Relaxed structures from a DFT study of the Zr adatom on Al/Zr-terminated L12 Al3Zr(100)

They can include metastable forms and reference structures, such as a clean host or a free molecule. Learned potentials proposed many of the starting structures, and made any amorphous part.

A slab (Al56Zr25), relaxed in r2SCAN with the first 32 atoms held:
81
Lattice="8.1727 -8.1727 0 8.1727 8.1727 0 0 0 23" pbc="T T F"
Al 6.13 -6.13 6.5
Zr 4.086 -4.086 6.5
Zr 8.173 -4.086 6.5
Al 2.043 -2.043 6.5
Al 6.13 -2.043 6.5
Al 10.216 -2.043 6.5
Zr 0 0 6.5
Zr 4.086 0 6.5
Zr 8.173 0 6.5
Zr 12.259 0 6.5
Al 2.043 2.043 6.5
Al 6.13 2.043 6.5
Al 10.216 2.043 6.5
Zr 4.086 4.086 6.5
Zr 8.173 4.086 6.5
Al 6.13 6.13 6.5
Al 8.173 -6.13 8.543
Al 6.13 -4.086 8.543
Al 10.216 -4.086 8.543
Al 4.086 -2.043 8.543
Al 8.173 -2.043 8.543
Al 12.259 -2.043 8.543
Al 2.043 0 8.543
Al 6.13 0 8.543
Al 10.216 0 8.543
Al 14.302 0 8.543
Al 4.086 2.043 8.543
Al 8.173 2.043 8.543
Al 12.259 2.043 8.543
Al 6.13 4.086 8.543
Al 10.216 4.086 8.543
Al 8.173 6.13 8.543
Al 6.138 -6.133 10.613
Zr 4.092 -4.083 10.614
Zr 8.177 -4.087 10.614
Zr 12.255 -4.087 10.614
Al 2.043 -2.036 10.614
Al 6.134 -2.042 10.604
Al 10.216 -2.047 10.601
Al 14.298 -2.042 10.604
Zr 4.088 0 10.611
Zr 8.172 -0.001 10.608
Zr 12.26 -0.001 10.608
Al 2.043 2.039 10.644
Al 6.121 2.04 10.613
Al 10.216 2.042 10.601
Zr 8.168 4.089 10.614
Zr 8.171 8.172 10.611
Al 6.133 -4.11 12.676
Al 4.087 -2.044 12.674
Al 8.189 -2.037 12.675
Al 12.242 -2.037 12.675
Al 6.133 0.016 12.681
Al 10.216 0.014 12.675
Al 14.299 0.016 12.681
Al 8.177 2.043 12.676
Al 12.255 2.043 12.676
Al 6.127 4.063 12.676
Al 10.216 4.064 12.674
Al 8.172 6.129 12.675
Al 8.215 -6.136 12.754
Al 10.216 -4.137 12.751
Al 2.043 0.053 12.754
Al 4.044 2.037 12.754
Zr 4.092 -4.09 14.599
Zr 8.111 -4.022 14.627
Zr 12.321 -4.022 14.627
Zr 8.183 0.01 14.593
Zr 12.249 0.01 14.593
Zr 8.167 4.083 14.599
Al 6.158 -2.049 14.695
Al 14.274 -2.049 14.695
Zr 4.159 -0.078 14.685
Al 10.216 6.073 14.681
Zr 8.1 8.095 14.685
Al 6.131 -6.121 14.791
Al 10.216 -2.054 14.796
Al 10.216 2.047 14.769
Al 6.128 2.052 14.791
Zr 2.043 2.017 15.043
Al 2.043 -0.326 16.614

A slab (Al56Zr25), relaxed in r2SCAN with the first 32 atoms held:
81
Lattice="8.1727 -8.1727 0 8.1727 8.1727 0 0 0 23" pbc="T T F"
Al 6.13 -6.13 6.5
Zr 4.086 -4.086 6.5
Zr 8.173 -4.086 6.5
Al 2.043 -2.043 6.5
Al 6.13 -2.043 6.5
Al 10.216 -2.043 6.5
Zr 0 0 6.5
Zr 4.086 0 6.5
Zr 8.173 0 6.5
Zr 12.259 0 6.5
Al 2.043 2.043 6.5
Al 6.13 2.043 6.5
Al 10.216 2.043 6.5
Zr 4.086 4.086 6.5
Zr 8.173 4.086 6.5
Al 6.13 6.13 6.5
Al 8.173 -6.13 8.543
Al 6.13 -4.086 8.543
Al 10.216 -4.086 8.543
Al 4.086 -2.043 8.543
Al 8.173 -2.043 8.543
Al 12.259 -2.043 8.543
Al 2.043 0 8.543
Al 6.13 0 8.543
Al 10.216 0 8.543
Al 14.302 0 8.543
Al 4.086 2.043 8.543
Al 8.173 2.043 8.543
Al 12.259 2.043 8.543
Al 6.13 4.086 8.543
Al 10.216 4.086 8.543
Al 8.173 6.13 8.543
Zr 8.167 -4.087 10.615
Zr 12.259 -4.078 10.598
Al 2.047 -2.043 10.616
Al 6.126 -2.043 10.616
Al 10.22 -2.043 10.616
Al 14.298 -2.043 10.616
Zr 4.086 -0.009 10.598
Zr 8.179 0 10.615
Zr 12.259 0.007 10.61
Zr 16.339 0 10.615
Al 2.046 2.043 10.597
Al 6.127 2.043 10.597
Al 10.218 2.043 10.603
Al 14.3 2.043 10.603
Zr 8.178 4.086 10.615
Zr 12.259 4.08 10.61
Al 4.086 2.043 12.644
Al 8.168 -6.13 12.689
Al 6.127 -4.081 12.693
Al 10.218 -4.081 12.679
Al 4.086 -2.038 12.707
Al 8.173 -2.043 12.689
Al 12.259 -2.049 12.708
Al 2.045 -0.005 12.679
Al 6.128 -0.005 12.679
Al 10.219 -0.006 12.693
Al 14.3 -0.006 12.693
Al 8.177 2.043 12.689
Al 12.259 2.043 12.688
Al 6.128 4.092 12.679
Al 10.219 4.092 12.693
Al 8.173 6.13 12.689
Zr 8.19 -4.081 14.617
Zr 0.017 -0.005 14.617
Zr 8.156 -0.005 14.617
Zr 12.259 0.011 14.612
Zr 8.156 4.091 14.617
Zr 12.259 4.075 14.612
Al 10.206 -6.13 14.739
Zr 4.086 0.032 14.652
Al 6.139 2.043 14.74
Zr 4.086 4.054 14.652
Al 6.139 -6.13 14.772
Al 6.134 -2.069 14.768
Al 10.211 -2.017 14.768
Al 14.307 -2.017 14.768
Al 10.207 2.043 14.772
Al 10.211 6.104 14.768
Zr 4.085 2.043 16.713

A slab (Al56Zr25), relaxed in r2SCAN with the first 32 atoms held:
81
Lattice="8.1727 -8.1727 0 8.1727 8.1727 0 0 0 23" pbc="T T F"
Al 6.13 -6.13 6.5
Zr 4.086 -4.086 6.5
Zr 8.173 -4.086 6.5
Al 2.043 -2.043 6.5
Al 6.13 -2.043 6.5
Al 10.216 -2.043 6.5
Zr 0 0 6.5
Zr 4.086 0 6.5
Zr 8.173 0 6.5
Zr 12.259 0 6.5
Al 2.043 2.043 6.5
Al 6.13 2.043 6.5
Al 10.216 2.043 6.5
Zr 4.086 4.086 6.5
Zr 8.173 4.086 6.5
Al 6.13 6.13 6.5
Al 8.173 -6.13 8.543
Al 6.13 -4.086 8.543
Al 10.216 -4.086 8.543
Al 4.086 -2.043 8.543
Al 8.173 -2.043 8.543
Al 12.259 -2.043 8.543
Al 2.043 0 8.543
Al 6.13 0 8.543
Al 10.216 0 8.543
Al 14.302 0 8.543
Al 4.086 2.043 8.543
Al 8.173 2.043 8.543
Al 12.259 2.043 8.543
Al 6.13 4.086 8.543
Al 10.216 4.086 8.543
Al 8.173 6.13 8.543
Zr 8.171 -8.171 10.621
Al 6.13 -6.13 10.617
Al 10.201 -6.129 10.589
Zr 4.088 -4.088 10.621
Zr 8.171 -4.088 10.621
Zr 12.242 -4.07 10.595
Al 6.13 -2.058 10.589
Al 2.043 -2.043 10.641
Al 10.216 -2.043 10.641
Al 14.302 -2.028 10.589
Zr 4.07 -0.017 10.595
Zr 8.189 -0.017 10.595
Zr 12.261 0.002 10.621
Al 6.13 2.043 10.615
Al 10.231 2.043 10.589
Zr 8.189 4.103 10.595
Al 6.13 -0.111 12.605
Al 3.976 2.043 12.605
Al 8.284 2.043 12.605
Al 6.13 4.197 12.605
Al 8.186 -6.129 12.705
Al 6.129 -4.073 12.705
Al 10.227 -4.071 12.729
Al 12.244 -2.055 12.729
Al 4.071 -2.032 12.729
Al 8.188 -2.032 12.729
Al 2.055 -0.015 12.729
Al 10.204 -0.015 12.729
Al 14.302 -0.013 12.705
Al 12.246 2.043 12.705
Al 10.204 4.102 12.729
Al 8.188 6.118 12.729
Al 6.13 2.042 14.106
Zr 4.086 -4.086 14.632
Zr 8.173 -4.086 14.632
Zr 0 0 14.632
Zr 12.259 0 14.632
Zr 4.186 0.101 14.679
Zr 8.073 0.1 14.679
Zr 4.187 3.986 14.68
Zr 8.072 3.986 14.68
Al 6.13 -6.13 14.776
Al 10.212 -6.129 14.815
Al 2.044 -2.043 14.801
Al 6.129 -2.047 14.814
Al 10.215 -2.043 14.801
Al 14.302 -2.039 14.816
Al 10.22 2.043 14.815
Zr 6.121 2.067 16.635
